Relaxed crystal structures

Ca(OH)2 (C2/c), relaxed in r2SCAN+rVV10:
{"group": "C2/c", "cell": {"a": 9.498, "b": 7.021, "c": 6.141, "beta": 111.97}, "sites": [["Ca", "8f", 0.1824, 0.1309, 0.2167], ["O", "8f", 0.0987, 0.1719, 0.5277], ["O", "8f", 0.1567, 0.4104, 0.995], ["H", "8f", 0.0417, 0.2526, 0.5935], ["H", "8f", 0.0816, 0.4928, 0.4241]]}

Ca(OH)2·H2O (Pmc21), relaxed in r2SCAN+rVV10:
{"group": "Pmc2_1", "cell": {"a": 3.425, "b": 6.001, "c": 6.34}, "sites": [["Ca", "2a", 0, 0.1177, 0], ["O", "2b", 0.5, 0.0585, 0.2854], ["O", "2b", 0.5, 0.4181, 1.0041], ["O", "2a", 0, 0.7218, 0.1298], ["H", "2b", 0.5, 0.2073, 0.3423], ["H", "2b", 0.5, 0.4546, 0.8559], ["H", "4c", 0.2173, 0.6201, 0.0875]]}

KCa(OH)3 (R3c), relaxed in r2SCAN+rVV10:
{"group": "R3c", "cell": {"a": 6.241, "c": 17.214}, "sites": [["Ca", "6a", 0, 0, 0.988], ["K", "6a", 0, 0, 0.288], ["O", "18b", 0.4209, -0.023, 0.251], ["H", "18b", 0.4956, 0.889, 0.2747]]}

CsCa(OH)3 (R3c), relaxed in r2SCAN+rVV10:
{"group": "R3c", "cell": {"a": 6.47, "c": 17.31}, "sites": [["Ca", "6a", 0, 0, 0.988], ["Cs", "6a", 0, 0, 0.2712], ["O", "18b", 0.4644, -0.0252, 0.2534], ["H", "18b", 0.5169, 0.8715, 0.2756]]}

Ca(OH)2·H2O (Pm), relaxed in r2SCAN+rVV10:
{"group": "Pm", "cell": {"a": 3.506, "b": 3.312, "c": 5.937, "beta": 100.07}, "sites": [["Ca", "1a", 0, 0, 0], ["O", "1b", 0.5224, 0.5, 0.0807], ["O", "1b", 0.9058, 0.5, 0.7002], ["O", "1a", 0.1492, 0, 0.4128], ["H", "1b", 0.5572, 0.5, 0.2457], ["H", "1b", 0.6311, 0.5, 0.6411], ["H", "2c", 0.0598, 0.222, 0.5048]]}

Ca(OH)2·H2O (Pm), relaxed in r2SCAN:
{"group": "Pm", "cell": {"a": 3.53, "b": 3.323, "c": 5.995, "beta": 99.4}, "sites": [["Ca", "1a", 0, 0, 0], ["O", "1b", 0.52, 0.5, 0.0792], ["O", "1b", 0.9101, 0.5, 0.7027], ["O", "1a", 0.1398, 0, 0.4099], ["H", "1b", 0.5523, 0.5, 0.2422], ["H", "1b", 0.6379, 0.5, 0.6468], ["H", "2c", 0.0573, 0.2214, 0.5033]]}

CaGeO2(OH)2 (Cc), relaxed in r2SCAN+rVV10:
{"group": "Cc", "cell": {"a": 6.48, "b": 10.097, "c": 5.941, "beta": 121.97}, "sites": [["Ca", "4a", 0.5, 0.8888, 0], ["Ge", "4a", 0.0027, 0.8805, 0.0074], ["O", "4a", 0.9772, 0.8188, 0.2749], ["O", "4a", 0.7143, 0.9302, 0.7634], ["O", "4a", 0.1003, 0.7435, 0.8942], ["O", "4a", 0.2272, -0.0008, 0.1143], ["H", "4a", 0.0768, 0.8856, 0.4233], ["H", "4a", 0.1476, 0.6714, 0.0335]]}

Ca(OH)2·H2O (Cm), relaxed in r2SCAN+rVV10:
{"group": "Cm", "cell": {"a": 7.402, "b": 3.548, "c": 5.602, "beta": 99.08}, "sites": [["Ca", "2a", 0, 0.5, 0], ["O", "2a", 0.2046, 0, 0.0957], ["O", "2a", 0.4113, -0.5, 0.7124], ["O", "2a", 0.5496, 0, 0.4482], ["H", "2a", 0.2379, 0, 0.2691], ["H", "2a", 0.7862, 0, 0.6266], ["H", "4b", 0.4988, 0.2175, 0.5322]]}
